Relaxed structures from a DFT study of rutile TiO2 with 2 La for Ti and 1 O vacancy in 8 formula units; lowest arrangement found, (001) film at +2% biaxial strain

They can include metastable forms, forms that only their symmetry keeps from distorting, and reference structures, such as a clean host or a free molecule. Many lattices were held, and may come from another functional. Learned potentials proposed many of the starting structures, and made any amorphous part.

A crystal, started in the rutile structure (2 La, 15 O and 6 Ti atoms), relaxed in PBEsol while clamped as a (001) film:
23
Lattice="5.7962 5.7817 0.3154 4.5799 -4.5573 0.0058 -5.366 -0.7714 -6.1468" pbc="T T T"
O 1.384 -3.174 -5.964
O -1.313 3.172 -5.872
Ti 0.361 0.41 -5.846
O 1.63 1.735 -5.674
Ti 2.369 -2.206 -4.656
O 0.741 -0.985 -4.493
O -0.991 0.753 -4.472
O 1.636 4.221 -4.433
O 4.01 1.365 -4.181
Ti 2.727 2.727 -4.194
Ti -0.6 -0.636 -3.129
O 2.909 -1.615 -2.959
O 3.954 3.808 -2.917
La 4.739 -0.191 -2.612
O 1.876 2.298 -2.57
O 3.16 -3.962 -1.865
O 0.632 -1.167 -1.797
Ti 2.178 -2.398 -1.399
Ti 3.079 3.025 -1.25
O 4.487 1.658 -1.071
O 6.443 -0.007 -0.994
La 4.937 -3.895 -0.184
O 3.313 -1.727 -0.249

A crystal, started in the rutile structure (2 La, 15 O and 6 Ti atoms), relaxed in r2SCAN+rVV10 while clamped as a (001) film:
23
Lattice="5.6659 5.6015 0.3836 4.6036 -4.5409 -0.0181 -5.3284 -0.7002 -6.27" pbc="T T T"
O 1.4 -3.174 -6.08
Ti 0.325 0.361 -5.935
O -1.336 3.177 -5.943
O 1.591 1.664 -5.734
Ti 2.369 -2.205 -4.755
O 0.729 -1.008 -4.583
O -1.006 0.747 -4.552
O 1.559 4.102 -4.432
O 3.938 1.299 -4.231
Ti 2.614 2.605 -4.176
Ti -0.582 -0.606 -3.191
O 2.879 -1.637 -3.056
O 3.84 3.678 -2.911
La 4.681 -0.23 -2.611
O 1.806 2.154 -2.551
O 3.178 -3.954 -1.939
O 0.636 -1.186 -1.858
Ti 2.192 -2.386 -1.454
Ti 3.01 2.936 -1.212
O 6.395 -0.092 -0.987
O 4.439 1.601 -1.045
O 3.34 -1.664 -0.364
La 4.912 -3.959 -0.211

A crystal, started in the rutile structure (2 La, 15 O and 6 Ti atoms), relaxed in LDA while clamped as a (001) film:
23
Lattice="5.6557 5.5843 0.3765 4.5653 -4.4974 -0.0105 -5.3001 -0.6942 -6.1686" pbc="T T T"
O 1.385 -3.128 -5.971
O -1.314 3.157 -5.87
Ti 0.323 0.39 -5.837
O 1.581 1.693 -5.64
Ti 2.354 -2.163 -4.674
O 0.733 -0.975 -4.502
O -1 0.758 -4.468
O 1.57 4.116 -4.378
O 3.909 1.279 -4.148
Ti 2.635 2.624 -4.147
Ti -0.58 -0.601 -3.136
O 2.863 -1.6 -2.98
O 3.848 3.664 -2.881
La 4.68 -0.237 -2.573
O 1.789 2.2 -2.526
O 3.144 -3.907 -1.894
O 0.635 -1.153 -1.812
Ti 2.168 -2.361 -1.412
Ti 3 2.922 -1.217
O 6.37 -0.068 -0.961
O 4.406 1.578 -1.034
O 3.32 -1.694 -0.287
La 4.875 -3.884 -0.197
